Relaxed structures: In0.75Al0.25As0.25P0.75/Al0.75Ga0.25As on GaAs(110)

Each layer is strained to the substrate's lattice, and an alloy is one quasirandom cell.

Bulk In0.75Al0.25As0.25P0.75, strained in its (110) plane (4 Al, 4 As, 12 In and 12 P atoms), relaxed in r2SCAN+rVV10:
32
Lattice="7.9917 0 0 0 11.302 0 0 0 8.4215" pbc="T T T"
In 0.028 0.132 1.01
Al 3.959 0.154 1.046
P 2.001 4.001 1.038
P 5.99 4.186 1.036
In 0.049 5.591 1.009
In 3.947 5.631 1.048
As 2.105 9.944 1.041
As 5.884 10.006 1.039
P 3.896 1.407 3.066
Al 2.037 2.83 3.157
In 5.956 2.841 3.156
As 0.005 7.006 3.165
P 3.988 7.018 3.177
In 2.03 8.559 3.208
In 5.959 8.571 3.205
As 0.096 1.402 3.279
Al 0.025 0.042 5.313
In 3.965 0.108 5.271
P 2.04 3.993 5.271
P 5.971 4.177 5.275
In 0.056 5.552 5.304
In 3.953 5.62 5.269
P 1.911 9.966 5.282
P 6.073 10.019 5.284
P 0.101 1.418 7.248
In 2.002 8.511 7.325
In 5.989 8.518 7.327
Al 2.008 2.791 7.361
In 5.985 2.796 7.364
P 0.008 7.014 7.359
P 3.987 7.014 7.352
P 3.894 1.409 7.462

A superlattice of the two layers (32 Al, 40 As, 8 Ga, 24 In and 24 P atoms), relaxed in r2SCAN:
128
Lattice="7.9917 0 0 0 11.302 0 0 0 32.8795" pbc="T T T"
As 2.103 9.866 0.94
In 0.009 0.049 1.041
P 5.978 4.121 0.969
In 0.027 5.568 1.006
As 5.878 9.889 0.995
Al 3.974 0.077 1.052
In 3.968 5.626 1.084
P 2.011 4.021 1.159
P 3.895 1.334 3.07
In 5.959 2.778 3.115
Al 2.04 2.765 3.207
As 0.001 6.951 3.185
P 3.989 6.987 3.219
In 2.021 8.521 3.16
In 5.965 8.524 3.214
As 0.097 1.332 3.3
In 3.965 0.048 5.284
P 2.042 3.931 5.306
P 5.967 4.107 5.252
In 0.052 5.486 5.32
In 3.955 5.564 5.293
P 1.909 9.907 5.265
P 6.076 9.966 5.296
Al 0.027 11.289 5.341
P 0.1 1.357 7.28
In 2.001 8.457 7.321
In 5.989 8.458 7.336
Al 2.008 2.727 7.384
In 5.983 2.741 7.362
P 0.009 6.953 7.374
P 3.986 6.954 7.379
P 3.895 1.346 7.474
In 0.028 0.066 9.464
Al 3.96 0.089 9.477
P 1.998 3.947 9.469
P 5.99 4.127 9.464
In 0.047 5.539 9.454
In 3.948 5.574 9.503
As 2.107 9.877 9.476
As 5.883 9.94 9.473
P 3.897 1.345 11.492
Al 2.036 2.766 11.569
In 5.961 2.78 11.587
As 0.005 6.943 11.623
P 3.987 6.955 11.642
In 5.959 8.509 11.643
As 0.1 1.336 11.74
In 2.028 8.501 11.658
In 3.965 0.049 13.696
P 2.037 3.938 13.661
P 5.972 4.112 13.715
In 3.956 5.571 13.75
P 1.914 9.895 13.747
P 6.074 9.957 13.72
In 0.053 5.494 13.771
Al 0.028 11.277 13.782
Al 1.992 2.733 15.722
P 0.105 1.295 15.771
In 6.014 2.746 15.816
P 3.994 6.975 15.847
In 1.986 8.471 15.825
In 6.01 8.474 15.772
P 3.901 1.373 15.869
P 0.005 6.933 15.856
As 1.992 4.219 17.725
Al 0.019 0.081 17.805
Al 3.981 0.074 17.834
Al 0.022 5.673 17.827
Al 3.974 5.669 17.797
As 5.998 4.315 17.905
As 1.997 9.981 17.943
As 5.999 10.007 17.887
As 0.001 1.485 19.819
As 3.996 1.483 19.841
Al 1.999 2.891 19.801
As 0.006 7.113 19.819
As 3.991 7.103 19.8
Al 5.992 8.526 19.836
Al 5.994 2.889 19.873
Al 2.002 8.518 19.883
Ga 3.995 0.054 21.842
Al 7.99 0.062 21.821
As 1.998 4.293 21.82
Ga 0.002 5.714 21.836
Ga 3.995 5.713 21.825
As 5.997 9.937 21.839
As 5.995 4.299 21.866
As 1.994 9.946 21.861
As -0.001 1.471 23.826
As 3.996 1.472 23.849
Al 1.998 2.887 23.837
As 3.998 7.119 23.835
As 7.989 7.121 23.844
Al 5.992 8.539 23.845
Al 5.994 2.885 23.857
Ga 1.999 8.533 23.855
Al 0 0.063 25.831
Al 0.003 5.702 25.842
Al 3.992 5.705 25.836
Al 3.995 0.061 25.855
As 1.999 4.285 25.86
As 5.992 4.294 25.857
As 5.994 9.948 25.851
As 1.997 9.951 25.854
As 0 1.473 27.834
As 0.001 7.119 27.838
As 3.995 7.126 27.829
Al 1.997 8.532 27.845
As 3.995 1.476 27.864
Al 1.996 2.888 27.886
Al 5.995 2.887 27.862
Al 5.994 8.535 27.855
Al 7.989 0.073 29.84
Ga 0.001 5.708 29.843
Ga 3.992 5.7 29.82
As 1.991 9.96 29.832
Ga 3.995 0.058 29.869
As 2.001 4.287 29.916
As 5.989 4.295 29.865
As 5.998 9.95 29.859
As 7.991 1.544 31.783
As 3.993 7.111 31.802
As 0 7.155 31.81
Ga 2.017 8.52 31.801
As 3.993 1.451 31.892
Al 5.968 2.881 31.868
Al 5.97 8.531 31.854
Al 2.019 2.882 31.952
